Relaxed surfaces of Ag3CuTeS (P21)

Miller indices refer to the conventional cell with roughly a = 8.0 Å, b = 6.7 Å, c = 8.8 Å, beta = 100.0°. A slab's termination, or an adsorbate's site, needn't be the most stable one. Unless it was free, the lattice is the bulk crystal's, which may come from another functional.

A (001) slab (24 Ag, 8 Cu, 8 S and 8 Te atoms), relaxed in r2SCAN+rVV10 with the first 24 atoms held:
48
Lattice="6.7128 0 0 0 8.1159 0 0 0 31.643" pbc="T T F"
Cu 3.145 5.397 11.585
Te 4.352 7.744 12.167
Ag 3.763 2.742 12.265
S 1.177 5.612 12.627
Ag 0.119 0.598 13.018
Ag 0.861 3.262 13.626
Ag 5.159 5.276 13.618
Ag 2.8 0.779 14.16
S 3.777 3.267 14.763
Ag 0.901 6.711 14.967
Te 0.503 1.35 15.715
Cu 5.736 3.591 15.714
Cu 2.38 4.525 15.929
Te 3.859 6.766 15.928
Ag 4.258 1.405 16.676
S 0.421 4.849 16.88
Ag 6.157 7.337 17.483
Ag 1.802 2.84 18.025
Ag 4.217 4.853 18.017
Ag 3.476 7.518 18.625
S 4.534 2.504 19.016
Ag 0.407 5.374 19.378
Te 0.996 0.372 19.476
Cu 6.501 2.719 20.058
Te 3.847 0.496 7.005
Cu 1.952 7.341 7.945
S 0.257 6.081 8.192
Ag 4.091 2.693 8.517
Ag 6.08 0.625 8.712
Ag 4.352 6.4 8.877
Ag 1.813 4.548 9.364
Ag 3.079 0.566 9.961
S 4.507 4.263 10.294
Te 0.83 2.079 10.569
Ag 0.587 7.042 10.579
Cu 6.483 4.433 11.352
Cu 3.126 3.683 20.291
Ag 3.943 1.074 21.064
Te 4.186 6.037 21.074
S 1.15 3.853 21.349
Ag 6.435 7.55 21.682
Ag 5.17 3.568 22.279
Ag 0.996 1.716 22.766
Ag 2.723 7.491 22.931
Ag 0.735 5.423 23.126
S 3.613 2.035 23.451
Cu 5.308 0.775 23.698
Te 0.491 7.62 24.638

A (010) slab (24 Ag, 8 Cu, 8 S and 8 Te atoms), relaxed in r2SCAN+rVV10 with the first 19 atoms held:
48
Lattice="8.1159 0 0 -1.7086 8.7277 0 0 0 27.405" pbc="T T F"
S 4.849 1.059 11.534
Ag 5.374 3.556 11.519
Te -0.359 8.622 11.615
Ag 1.554 6.532 11.973
Ag 5.002 7.873 12.014
Te 0.372 3.655 12.108
S 3.903 5.533 12.29
Ag 2.84 2.204 12.915
Cu 4.525 0.107 13.492
Ag -0.929 7.066 13.913
Cu 3.688 4.491 14.257
Ag 7.518 2.804 14.588
Ag 1.033 5.171 14.876
S 1.558 7.669 14.89
Te 6.766 0.106 14.972
Ag 4.853 2.195 15.329
Ag 1.405 0.855 15.37
Te 6.036 5.073 15.465
S 2.504 3.195 15.646
Te 6.902 5.868 7.542
Te 7.651 1.709 7.565
S 2.439 8.203 8.023
S 3.034 3.91 8.434
Ag 4.886 2.003 8.475
Ag 4.819 7.589 8.51
Ag -0.481 8.419 8.54
Cu 5.015 4.786 8.715
Ag 1.349 6.072 8.957
Ag -0.581 3.84 9.382
Ag 1.752 2.209 9.781
Cu 1.792 8.675 10.048
Ag 7.094 1.23 10.24
Cu 3.172 4.67 10.452
Ag 6.733 6.225 10.486
Ag 3.531 6.462 16.377
Cu 2.025 8.689 16.766
Ag 7.225 1.748 17.151
Cu 2.385 4.16 17.678
Ag 6.519 5.917 18.026
Ag 5.015 3.456 18.275
Ag 1.223 6.422 18.265
S 4.614 0.997 18.479
Ag 4.797 8.029 18.699
Te 0.074 3.643 18.848
S 3.709 5.584 18.798
Cu 2.806 0.091 19.219
Ag 0.417 1.152 19.556
Te -0.718 7.4 20.172
